Relaxed structures: P-3m1 Ni2In3(01-11) on Fd-3m Ge(100)

3 cells of Ni2In3(01-11) on 5 of Ge(100), with [1-101] along [01-3]; the film is strained by −2.5% and −3.6% in the plane and +2.9% along its normal. The learned potential PET-MAD placed the film on the substrate, for up to three pairs of terminations. DFT then relaxed up to 6 Å on each side of the interface, with the rest of the substrate held and the rest of the film rigid, and the same atoms of each slab alone.

The interface (80 Ge, 10 H, 36 In and 24 Ni atoms), relaxed in r2SCAN+rVV10:
150
Lattice="4.0008 8.0016 0 -8.0016 4.0008 0 0 0 50.4" pbc="T T F"
H -2.807 2.016 7.653
H -1.188 2.007 7.658
H -6.807 6.016 7.653
H -5.189 6.008 7.658
H -2.807 6.016 7.653
H -1.188 6.008 7.658
H 1.194 6.016 7.653
H 2.812 6.008 7.658
H -2.807 10.017 7.653
H -1.188 10.009 7.658
Ge -3.996 2.009 8.598
Ge 0.005 2.009 8.598
Ge -3.996 6.01 8.598
Ge 0.005 6.01 8.598
Ge -3.996 10.011 8.598
Ge 0.003 0.008 9.975
Ge -3.997 4.009 9.975
Ge 0.003 4.009 9.975
Ge -3.997 8.01 9.975
Ge 0.003 8.01 9.975
Ge -5.998 4.005 11.384
Ge -1.997 4.005 11.384
Ge 2.004 4.005 11.384
Ge -1.997 8.006 11.384
Ge 2.004 8.006 11.384
Ge -1.999 2.005 12.805
Ge -6 6.005 12.805
Ge -1.999 6.005 12.805
Ge 2.001 6.005 12.805
Ge -2 10.006 12.805
Ge -4.001 2 14.222
Ge 0 2 14.222
Ge -4.001 6.001 14.222
Ge 0 6.001 14.222
Ge -4.001 10.002 14.222
Ge 0 0 15.636
Ge -4.001 4.001 15.636
Ge 0 4.001 15.636
Ge -4.001 8.002 15.636
Ge 0 8.002 15.636
Ge -6.001 4.001 17.051
Ge -2 4.001 17.051
Ge 2 4.001 17.051
Ge -2 8.002 17.051
Ge 2 8.002 17.051
Ge -2 2 18.465
Ge -6.001 6.001 18.465
Ge -2 6.001 18.465
Ge 2 6.001 18.465
Ge -2 10.002 18.465
Ge -4.001 2 19.88
Ge 0 2 19.88
Ge -4.001 6.001 19.88
Ge 0 6.001 19.88
Ge -4.001 10.002 19.88
Ge 0 0 21.294
Ge -4.001 4.001 21.294
Ge 0 4.001 21.294
Ge -4.001 8.002 21.294
Ge 0 8.002 21.294
Ge -6.001 4.001 22.709
Ge -2 4.001 22.709
Ge 2 4.001 22.709
Ge -2 8.002 22.709
Ge 2 8.002 22.709
Ge -2 2 24.123
Ge -6.001 6.001 24.123
Ge -2 6.001 24.123
Ge 2 6.001 24.123
Ge -2 10.002 24.123
Ge -3.993 2.011 25.488
Ge 0.017 5.903 25.515
Ge -4.025 6.112 25.519
Ge 0.007 1.925 25.573
Ge -4.007 10.007 25.592
Ge -4.077 4.078 26.796
Ge 0.068 7.949 26.792
Ge 0.066 3.911 26.994
Ge -4.051 8.043 27.076
Ge -4.005 11.964 27.108
Ge -2.09 3.929 28.143
Ge -1.873 7.98 28.216
Ge -5.891 3.978 28.427
Ge 1.879 7.926 28.474
Ge 1.964 4.025 28.655
Ge -2.84 2.015 29.491
Ge -1.606 5.897 29.507
Ge -1.366 9.892 29.685
Ge -6.039 5.923 30.031
Ge 1.243 6.036 30.132
In -3.226 7.108 31.242
In -4.208 11.11 31.211
In -1.526 3.019 31.473
Ni -0.664 5.614 31.609
Ni 0.642 1.49 31.849
Ni -2.201 9.562 31.811
In -5.434 3.898 32.325
In 1.111 3.907 32.346
In -0.257 8.062 32.253
Ni 1.653 6.376 32.668
Ni -4.971 6.342 33.001
Ni -3.564 2.384 33.155
In -2.741 4.929 33.327
In -4.154 8.925 33.338
In -1.428 0.808 33.356
In -0.259 5.764 34.441
In -6.947 5.666 34.526
In -1.653 9.711 34.501
Ni -4.724 4.237 34.926
Ni 1.909 4.211 34.868
Ni 0.583 8.248 34.894
In -2.788 2.651 35.538
In 2.484 6.629 35.468
In -4.145 6.661 35.494
Ni -0.881 1.032 36.195
Ni -2.22 5.081 36.153
Ni -3.576 9.073 36.188
In -6.69 3.553 36.528
In -0.031 3.586 36.489
In -1.365 7.579 36.504
In -4.213 4.4 37.672
In -5.546 8.401 37.672
In 1.121 8.401 37.672
Ni -2.027 2.906 38.015
Ni -3.36 6.907 38.015
Ni 3.308 6.907 38.015
In -0.091 1.328 38.673
In -1.425 5.329 38.673
In -2.758 9.33 38.673
Ni -6.139 3.758 39.288
Ni 0.529 3.758 39.288
Ni -0.805 7.759 39.288
In -3.978 2.256 39.677
In -5.311 6.256 39.677
In 1.357 6.256 39.677
In -1.446 3.096 40.785
In -2.78 7.097 40.785
In -4.113 11.098 40.785
Ni 0.731 1.601 41.202
Ni -0.603 5.602 41.202
Ni -1.936 9.603 41.202
In -5.52 3.963 42.127
In 1.148 3.963 42.127
In -0.185 7.964 42.127
Ni -3.465 2.426 42.241
Ni -4.798 6.427 42.241
Ni 1.87 6.427 42.241
In -1.367 0.901 42.771
In -2.701 4.902 42.771
In -4.034 8.903 42.771

The strained slab of P-3m1 Ni2In3(01-11) alone (36 In and 24 Ni atoms), relaxed in r2SCAN+rVV10:
60
Lattice="4.0008 8.0016 0 -8.0016 4.0008 0 0 0 25.6" pbc="T T F"
In -1.508 3.056 7.156
In -2.841 7.057 7.156
In -4.175 11.057 7.156
Ni 0.613 1.54 7.644
Ni -0.72 5.541 7.644
Ni -2.054 9.542 7.644
In -5.357 3.995 7.78
In 1.311 3.996 7.779
In -0.023 7.996 7.782
Ni -3.603 2.357 8.7
Ni -4.936 6.358 8.699
Ni 1.732 6.358 8.699
In -1.431 0.859 9.095
In -2.765 4.859 9.095
In -4.098 8.86 9.095
In -6.909 5.702 10.209
In -0.241 5.701 10.209
In -1.575 9.703 10.209
Ni -4.733 4.204 10.601
Ni 1.935 4.204 10.602
Ni 0.601 8.204 10.6
In -2.798 2.626 11.217
In -4.132 6.627 11.217
In 2.536 6.627 11.217
Ni -0.861 1.049 11.894
Ni -2.195 5.05 11.894
Ni -3.529 9.051 11.894
In -6.67 3.559 12.226
In -0.002 3.558 12.226
In -1.335 7.559 12.225
In -4.189 4.386 13.378
In -5.522 8.387 13.378
In 1.146 8.387 13.378
Ni -2.002 2.892 13.721
Ni -3.336 6.893 13.721
Ni 3.332 6.893 13.721
In -0.067 1.314 14.379
In -1.4 5.315 14.379
In -2.734 9.316 14.379
Ni -6.115 3.744 14.994
Ni 0.553 3.744 14.994
Ni -0.781 7.745 14.994
In -3.953 2.242 15.383
In -5.287 6.242 15.383
In 1.381 6.242 15.383
In -1.422 3.083 16.491
In -2.756 7.083 16.491
In -4.089 11.084 16.491
Ni 0.755 1.587 16.908
Ni -0.579 5.588 16.908
Ni -1.912 9.589 16.908
In -5.496 3.949 17.833
In 1.172 3.949 17.833
In -0.161 7.95 17.833
Ni -3.44 2.413 17.946
Ni -4.774 6.413 17.946
Ni 1.894 6.413 17.946
In -1.343 0.887 18.477
In -2.676 4.888 18.477
In -4.01 8.889 18.477
